Relaxed point defects in ScTaO4 (Cmmm)

Each is one defect in a periodic cell, named by the atoms that it adds and removes. Nearby atoms may have rearranged, and its site needn't be the most stable one. Unless it was free, the lattice is the bulk crystal's, which may come from another functional.

One O vacancy (O63Sc16Ta16), relaxed in r2SCAN:
95
Lattice="-6.8585 -6.6585 6.2388 0 -13.317 12.4775 13.7171 13.317 0" pbc="T T T"
O 0.029 -1.373 1.55
O 3.405 1.944 1.561
O 6.856 5.283 1.561
O 10.281 8.617 1.559
Sc 0.02 0 3.115
O 2.151 0 3.121
O 5.572 3.332 3.123
Sc 6.879 6.658 3.124
O 9.01 6.658 3.117
O 12.431 9.99 3.115
O -3.453 -4.714 4.677
Ta -0.011 -3.328 4.68
O -0.002 -1.376 4.678
Ta 3.44 0 4.684
O 3.422 1.959 4.68
Ta 6.853 3.326 4.679
O 6.887 5.285 4.689
Ta 10.3 6.658 4.665
Sc -6.798 -6.658 6.239
O -2.21 -6.658 6.239
O -1.291 -3.332 6.239
O 1.268 -3.335 6.239
Sc 3.421 -3.326 6.239
Sc 0.009 0 6.239
O 2.15 0 6.239
O 4.718 0 6.239
O 5.576 3.33 6.239
O 8.131 3.32 6.239
Sc 10.269 3.342 6.239
O -0.017 -8.03 7.795
Ta -3.417 -6.658 7.813
O -0.017 -5.287 7.795
O 3.43 -4.704 7.797
Ta -0.011 -3.328 7.797
O 3.422 -1.959 7.798
O 6.868 -1.375 7.797
Ta 3.44 0 7.793
O 6.868 1.375 7.797
O 10.288 1.957 7.796
Ta 6.853 3.326 7.798
O 10.264 4.714 7.8
O 4.726 0 9.32
Sc -3.441 -9.991 9.362
O -1.286 -9.99 9.362
O -2.133 -6.658 9.396
Sc 0.015 -6.658 9.359
O 2.161 -6.658 9.355
O 1.27 -3.336 9.353
Sc 3.418 -3.333 9.355
O 5.572 -3.332 9.354
Sc 6.874 0 9.357
O 9.019 0 9.361
O 8.129 3.322 9.363
O -3.429 -11.362 10.919
Ta -0.006 -9.984 10.918
O -3.436 -8.617 10.918
O 0.01 -8.033 10.919
Ta 3.436 -6.658 10.918
O 0.01 -5.284 10.919
O 3.43 -4.701 10.92
Ta 6.848 -3.331 10.919
O 3.405 -1.944 10.916
O 6.842 -1.371 10.921
Ta 10.309 0 10.921
O 6.842 1.371 10.921
Sc -6.839 -13.317 12.478
O -4.702 -13.317 12.478
O -2.132 -13.317 12.478
O -1.283 -9.989 12.478
O 1.273 -9.978 12.478
Sc 3.41 -10.001 12.478
Sc 0.007 -6.658 12.478
O 2.158 -6.658 12.478
O 4.714 -6.658 12.478
O 5.568 -3.326 12.478
O 8.127 -3.324 12.478
Sc 10.28 -3.333 12.478
Ta -3.408 -13.317 14.034
O 0.029 -11.944 14.028
Ta -0.006 -9.984 14.037
O 3.43 -8.616 14.035
Ta 3.436 -6.658 14.037
O 6.856 -5.283 14.039
Ta 6.848 -3.331 14.036
O 10.288 -1.955 14.036
O -5.588 -16.639 15.592
Sc -3.441 -16.643 15.593
O -2.139 -13.317 15.595
O 1.27 -9.981 15.602
Sc 3.418 -9.984 15.6
O 4.719 -6.658 15.598
O -3.429 -15.274 17.159
O -0.002 -11.941 17.155
O 3.43 -8.613 17.158
O 6.887 -5.285 17.166
